Relaxed structures from a DFT study of the aqueous cleavage of the Si-Si bond of Si(SiH3)2(OH)-SiH3 (a cluster model of silicon) by HCl; 3 further explicit waters, its parts already together

They can include metastable forms and fragments. Learned potentials proposed many of the starting structures.

The reactants' complex (1 Cl, 17 H, 4 O and 4 Si atoms, singlet), relaxed in B3LYP-D4 in a continuum of water:
26
pbc="F F F"
O 1.147 0.517 -0.103
Si 0.627 -0.576 1.074
Si 2.46 -1.712 2.015
Si -0.882 -2.136 0.158
Si -0.454 0.703 2.721
Cl 2.263 -0.779 -2.57
O 0.076 1.125 -3.664
O -2.881 1.499 -0.691
O -0.467 2.099 -1.373
H 1.586 0.105 -0.907
H 3.419 -0.758 2.633
H 1.965 -2.64 3.068
H 3.18 -2.506 0.984
H -0.201 -3.086 -0.76
H -1.506 -2.914 1.262
H -1.959 -1.441 -0.597
H -0.917 -0.202 3.805
H 0.474 1.711 3.3
H -1.632 1.415 2.159
H -0.296 1.764 -2.337
H 0.478 1.759 -4.28
H 0.806 0.497 -3.418
H -3.037 0.551 -0.843
H -2.975 1.611 0.27
H 0.153 1.536 -0.795
H -1.426 1.857 -1.11

The products' complex (1 Cl, 17 H, 4 O and 4 Si atoms, singlet), relaxed in B3LYP-D4 in a continuum of water:
26
pbc="F F F"
O -0.139 -0.586 0.602
Si -0.952 -1.652 -0.344
Si -2.68 -0.636 -1.578
Si 0.639 -2.903 -1.531
Si 0.632 2.03 -1.452
Cl -1.953 -3.042 0.915
O 2.409 -0.219 1.552
O -1.138 1.322 2.072
O 1.367 1.918 2.961
H -0.604 0.136 1.133
H -3.568 -1.692 -2.129
H -2.126 0.165 -2.698
H -3.468 0.251 -0.682
H -0.058 -3.95 -2.322
H 1.408 -2.025 -2.45
H 1.57 -3.55 -0.57
H -0.758 2.143 -0.95
H 1.585 2.142 -0.323
H 0.813 0.73 -2.139
H 1.505 1.773 3.909
H 1.549 -0.435 1.122
H 2.976 0.097 0.833
H -1.456 2.056 1.524
H -0.274 1.632 2.451
H 1.83 1.167 2.512
H 0.888 3.129 -2.418

A reactant or product on its own (1 Cl, 7 H, 1 O and 3 Si atoms, singlet), relaxed in B3LYP-D4 in a continuum of water:
12
pbc="F F F"
O -1.735 -0.464 -1.03
Si -0.431 0.295 -0.353
Si -0.43 0.17 1.996
Si 1.465 -0.499 -1.485
Cl -0.556 2.366 -0.788
H -2.618 -0.335 -0.646
H 0.713 0.957 2.525
H -0.301 -1.244 2.431
H -1.704 0.734 2.515
H 1.638 -1.952 -1.23
H 2.657 0.236 -0.992
H 1.301 -0.263 -2.943
